Relaxed structures: Pm-3m KHgF3(110) on F-43m GaAs(110)

3 cells of KHgF3(110) on 4 of GaAs(110), with [1-11] along [1-10]; the film is strained by +2.3% and +2.3% in the plane and −3.0% along its normal. The learned potential PET-MAD placed the film on the substrate, for up to three pairs of terminations. DFT then relaxed up to 6 Å on each side of the interface, with the rest of the substrate held and the rest of the film rigid, and the same atoms of each slab alone.

The interface (48 As, 63 F, 48 Ga, 21 Hg and 21 K atoms), relaxed in r2SCAN+rVV10:
201
Lattice="7.9899 0 0 0 11.2994 0 0 0 57.6" pbc="T T F"
As 3.987 1.229 6.794
As 7.982 1.229 6.794
As 3.987 6.878 6.794
As 7.982 6.878 6.794
Ga 1.99 2.421 7.463
Ga 5.985 2.421 7.463
Ga 1.99 8.071 7.463
Ga 5.985 8.071 7.463
Ga 3.994 0.015 8.947
Ga 7.989 0.015 8.947
Ga 3.994 5.665 8.947
Ga 7.989 5.665 8.947
As 1.995 4.246 9.047
As 5.99 4.246 9.047
As 1.995 9.896 9.047
As 5.99 9.896 9.047
As 3.994 1.387 11.013
As 7.989 1.387 11.013
Ga 1.997 2.811 11.045
Ga 5.992 2.811 11.045
As 3.994 7.037 11.013
As 7.989 7.037 11.013
Ga 1.997 8.46 11.045
Ga 5.992 8.46 11.045
Ga 0 0 13.026
Ga 3.995 0 13.026
As 1.998 4.237 13.026
As 5.992 4.237 13.026
Ga 0 5.65 13.026
Ga 3.995 5.65 13.026
As 1.998 9.887 13.026
As 5.992 9.887 13.026
As 0 1.412 15.024
As 3.995 1.412 15.024
Ga 1.998 2.825 15.024
Ga 5.992 2.825 15.024
As 0 7.062 15.024
As 3.995 7.062 15.024
Ga 1.998 8.475 15.024
Ga 5.992 8.475 15.024
Ga 0 0 17.021
Ga 3.995 0 17.021
As 1.998 4.237 17.021
As 5.992 4.237 17.021
Ga 0 5.65 17.021
Ga 3.995 5.65 17.021
As 1.998 9.887 17.021
As 5.992 9.887 17.021
As 0 1.412 19.019
As 3.995 1.412 19.019
Ga 1.998 2.825 19.019
Ga 5.992 2.825 19.019
As 0 7.062 19.019
As 3.995 7.062 19.019
Ga 1.998 8.475 19.019
Ga 5.992 8.475 19.019
Ga 0 0 21.016
Ga 3.995 0 21.016
As 1.998 4.237 21.016
As 5.992 4.237 21.016
Ga 0 5.65 21.016
Ga 3.995 5.65 21.016
As 1.998 9.887 21.016
As 5.992 9.887 21.016
As 0 1.412 23.014
As 3.995 1.412 23.014
Ga 1.998 2.825 23.014
Ga 5.992 2.825 23.014
As 0 7.062 23.014
As 3.995 7.062 23.014
Ga 1.998 8.475 23.014
Ga 5.992 8.475 23.014
Ga 3.983 0.001 24.991
As 6.015 4.229 25.018
Ga 4.016 5.635 25
Ga 0.015 5.651 25.009
As 2.002 9.877 25.018
As 5.983 9.893 25.027
Ga 0.006 11.286 24.991
As 2.008 4.221 25.057
As 4.017 1.428 26.964
As 7.957 1.378 26.984
As 0.032 7.122 26.963
As 4.008 7.065 26.978
Ga 6.013 8.468 27.035
Ga 1.964 2.762 27.073
Ga 5.995 2.87 27.066
Ga 2.049 8.53 27.075
Ga 7.782 5.634 28.85
Ga 4.02 11.171 28.817
Ga 4.1 5.544 28.873
Ga 0.283 11.157 28.866
As 1.903 4.363 28.985
As 6.113 9.887 29.082
As 5.993 4.052 29.173
As 2.15 9.705 29.204
F 0.425 1.1 30.238
F 4.151 1.149 30.211
F 3.985 6.617 30.38
F 7.805 6.654 30.401
Hg 1.133 3.491 31.203
Hg 5.909 8.552 31.213
K 6.483 0.909 31.821
K 1.737 7.739 31.788
Hg 2.886 0.612 32.038
K 4.79 4.719 32.073
F 1.269 10.396 32.229
F 4.554 10.495 32.356
F 7.167 3.622 32.591
F 1.325 1.95 32.88
F 2.312 5.26 32.935
F 5.039 7.295 32.868
F 4.367 2.23 32.968
F 7.46 8.511 33.058
Hg 0.635 10.193 34.316
Hg 6.135 2.691 34.403
Hg 3.392 6.557 34.376
F 6.95 0.525 34.503
F 2.307 8.538 34.624
K 7.084 6.476 34.664
K 2.508 3.119 34.813
F 4.865 4.711 34.766
K 4.789 10.042 34.824
F 4.719 1.795 35.952
F 7.382 3.678 35.952
F 2.055 5.562 35.952
F 4.719 7.445 35.952
F 7.382 9.328 35.952
F 2.055 11.211 35.952
Hg 3.387 0.854 37.498
K 7.382 0.854 37.498
F 2.055 2.737 37.498
Hg 0.724 4.62 37.498
K 4.719 4.62 37.498
F 7.382 6.503 37.498
K 2.055 8.386 37.498
Hg 6.05 8.386 37.498
F 4.719 10.27 37.498
F 4.719 1.795 39.045
F 7.382 3.678 39.045
F 2.055 5.562 39.045
F 4.719 7.445 39.045
F 7.382 9.328 39.045
F 2.055 11.211 39.045
F 7.382 0.854 40.592
K 2.055 2.737 40.592
Hg 6.05 2.737 40.592
F 4.719 4.62 40.592
Hg 3.387 6.503 40.592
K 7.382 6.503 40.592
F 2.055 8.386 40.592
Hg 0.724 10.27 40.592
K 4.719 10.27 40.592
F 4.719 1.795 42.139
F 7.382 3.678 42.139
F 2.055 5.562 42.139
F 4.719 7.445 42.139
F 7.382 9.328 42.139
F 2.055 11.211 42.139
Hg 3.387 0.854 43.685
K 7.382 0.854 43.685
F 2.055 2.737 43.685
Hg 0.724 4.62 43.685
K 4.719 4.62 43.685
F 7.382 6.503 43.685
K 2.055 8.386 43.685
Hg 6.05 8.386 43.685
F 4.719 10.27 43.685
F 4.719 1.795 45.232
F 7.382 3.678 45.232
F 2.055 5.562 45.232
F 4.719 7.445 45.232
F 7.382 9.328 45.232
F 2.055 11.211 45.232
K 2.396 2.958 46.467
K 7.723 6.724 46.467
K 5.06 10.49 46.467
F 7.341 0.814 46.58
F 4.677 4.58 46.58
F 2.014 8.347 46.58
Hg 6.117 2.775 46.835
Hg 3.454 6.542 46.835
Hg 0.791 10.308 46.835
F 4.558 1.656 47.95
F 1.895 5.422 47.95
F 7.221 9.189 47.95
F 1.862 2.588 48.993
F 7.189 6.354 48.993
F 4.526 10.121 48.993
F 6.794 3.251 49.06
F 4.131 7.017 49.06
F 1.468 10.783 49.06
K 6.684 0.366 49.557
K 4.021 4.132 49.557
K 1.357 7.899 49.557
Hg 3.113 0.652 49.665
Hg 0.45 4.418 49.665
Hg 5.776 8.185 49.665
F 4.536 1.669 50.765
F 1.872 5.435 50.765
F 7.199 9.202 50.765

The strained slab of Pm-3m KHgF3(110) alone (63 F, 21 Hg and 21 K atoms), relaxed in r2SCAN+rVV10:
105
Lattice="7.9899 0 0 0 11.2994 0 0 0 33.6" pbc="T T F"
F 7.911 9.39 6.71
F 4.963 1.992 6.768
F 2.46 5.82 7.014
F 6.888 6.247 7.516
Hg 6.194 8.316 7.511
F 4.639 9.873 7.556
K 7.051 0.389 7.745
Hg 3.465 1.003 7.722
K 2.195 8.453 7.744
K 4.762 4.596 7.763
Hg 0.892 4.791 7.889
F 1.841 11.257 8.431
F 2.58 3.151 8.516
F 7.329 3.535 8.565
F 4.664 7.216 8.976
F 5.123 1.044 9.426
F 7.044 9.476 9.416
F 1.225 6.479 9.507
Hg 6.128 2.706 10.5
Hg 3.262 6.525 10.499
F 2.511 8.842 10.529
Hg 0.796 10.286 10.506
F 4.911 4.661 10.6
F 7.807 1.075 10.692
K 6.922 6.658 10.674
K 4.835 10.099 10.784
K 2.024 2.599 10.958
F 4.757 1.804 12.094
F 7.42 3.688 12.094
F 2.093 5.571 12.094
F 4.757 7.454 12.094
F 7.42 9.337 12.094
F 2.093 11.221 12.094
Hg 3.425 0.863 13.64
K 7.42 0.863 13.64
F 2.093 2.746 13.64
Hg 0.762 4.629 13.64
K 4.757 4.629 13.64
F 7.42 6.512 13.64
K 2.093 8.396 13.64
Hg 6.088 8.396 13.64
F 4.757 10.279 13.64
F 4.757 1.804 15.187
F 7.42 3.688 15.187
F 2.093 5.571 15.187
F 4.757 7.454 15.187
F 7.42 9.337 15.187
F 2.093 11.221 15.187
F 7.42 0.863 16.734
K 2.093 2.746 16.734
Hg 6.088 2.746 16.734
F 4.757 4.629 16.734
Hg 3.425 6.512 16.734
K 7.42 6.512 16.734
F 2.093 8.396 16.734
Hg 0.762 10.279 16.734
K 4.757 10.279 16.734
F 4.757 1.804 18.281
F 7.42 3.688 18.281
F 2.093 5.571 18.281
F 4.757 7.454 18.281
F 7.42 9.337 18.281
F 2.093 11.221 18.281
Hg 3.425 0.863 19.827
K 7.42 0.863 19.827
F 2.093 2.746 19.827
Hg 0.762 4.629 19.827
K 4.757 4.629 19.827
F 7.42 6.512 19.827
K 2.093 8.396 19.827
Hg 6.088 8.396 19.827
F 4.757 10.279 19.827
F 4.757 1.804 21.374
F 7.42 3.688 21.374
F 2.093 5.571 21.374
F 4.757 7.454 21.374
F 7.42 9.337 21.374
F 2.093 11.221 21.374
K 2.434 2.967 22.609
K 7.761 6.733 22.609
K 5.098 10.5 22.609
F 7.379 0.823 22.721
F 4.715 4.59 22.721
F 2.052 8.356 22.721
Hg 6.155 2.784 22.977
Hg 3.492 6.551 22.977
Hg 0.829 10.317 22.977
F 4.596 1.665 24.092
F 1.933 5.431 24.092
F 7.259 9.198 24.092
F 1.9 2.597 25.135
F 7.227 6.364 25.135
F 4.564 10.13 25.135
F 6.832 3.26 25.202
F 4.169 7.026 25.202
F 1.506 10.793 25.202
K 6.722 0.375 25.698
K 4.059 4.141 25.698
K 1.395 7.908 25.698
Hg 3.151 0.661 25.807
Hg 0.488 4.427 25.807
Hg 5.814 8.194 25.807
F 4.574 1.678 26.907
F 1.91 5.444 26.907
F 7.237 9.211 26.907
